Relaxed crystal structures

GaPON2 (P21), relaxed in r2SCAN:
{"group": "P2_1", "cell": {"a": 5.355, "b": 4.851, "c": 5.397, "beta": 117.29}, "sites": [["Ga", "2a", 0.9899, 0.279, 0.3206], ["P", "2a", 0.3344, 0.2674, 0.9724], ["N", "2a", 0.3631, 0.6037, 0.9381], ["N", "2a", 0.9064, 0.6541, 0.3156], ["O", "2a", 0.2636, 0.2051, 0.2127]]}

GaSiO2N (C2/m), relaxed in r2SCAN:
{"group": "C2/m", "cell": {"a": 4.866, "b": 8.285, "c": 5.122, "beta": 114.4}, "sites": [["Ga", "4i", 0.1576, 0, 0.3501], ["Si", "4g", 0, 0.3352, 0], ["O", "8j", 0.2328, 0.3189, 0.8009], ["N", "4i", 0.2749, 0, 0.7607]]}

GaGeO2N (C2/m), relaxed in r2SCAN:
{"group": "C2/m", "cell": {"a": 5.11, "b": 8.585, "c": 5.222, "beta": 114.97}, "sites": [["Ga", "4i", 0.1512, 0, 0.3465], ["Ge", "4g", 0, 0.3364, 0], ["O", "8j", 0.2358, 0.3242, 0.7919], ["N", "4i", 0.2629, 0, 0.7506]]}

GaGeO2N (C2/m), relaxed in r2SCAN:
{"group": "C2/m", "cell": {"a": 12.39, "b": 2.995, "c": 5.795, "beta": 104.49}, "sites": [["Ga", "4i", 0.0882, 0, 0.2918], ["Ge", "4i", 0.3383, 0, 0.1621], ["O", "4i", 0.159, 0, 0.6144], ["N", "4i", 0.1734, 0, 0.0646], ["O", "4i", 0.5027, 0, 0.7513]]}

GaGeO2N (C2/m), relaxed in r2SCAN:
{"group": "C2/m", "cell": {"a": 5.216, "b": 8.612, "c": 5.183, "beta": 114.16}, "sites": [["Ge", "4i", 0.1441, 0, 0.3441], ["Ga", "4g", 0, 0.3354, 0], ["O", "8j", 0.2433, 0.3349, 0.7845], ["N", "4i", 0.2423, 0, 0.7337]]}

Ga4Ge3SiO8N4 (P2), relaxed in r2SCAN:
{"group": "P2", "cell": {"a": 5.048, "b": 8.513, "c": 5.195, "beta": 114.83}, "sites": [["Ga", "2e", 0.1511, 0, 0.3449], ["Ga", "2e", 0.6542, 0.4949, 0.3494], ["Si", "1a", 0, 0.3319, 0], ["Ge", "1a", 0, 0.6573, 0], ["Ge", "1c", 0.5, 0.8341, 0], ["Ge", "1c", 0.5, 0.1644, 0], ["N", "2e", 0.2654, 0.0002, 0.75], ["N", "2e", 0.7664, 0.4902, 0.7558], ["O", "2e", 0.224, 0.3243, 0.8012], ["O", "2e", 0.2348, 0.6734, 0.7891], ["O", "2e", 0.7359, 0.8215, 0.7909], ["O", "2e", 0.746, 0.1807, 0.7958]]}
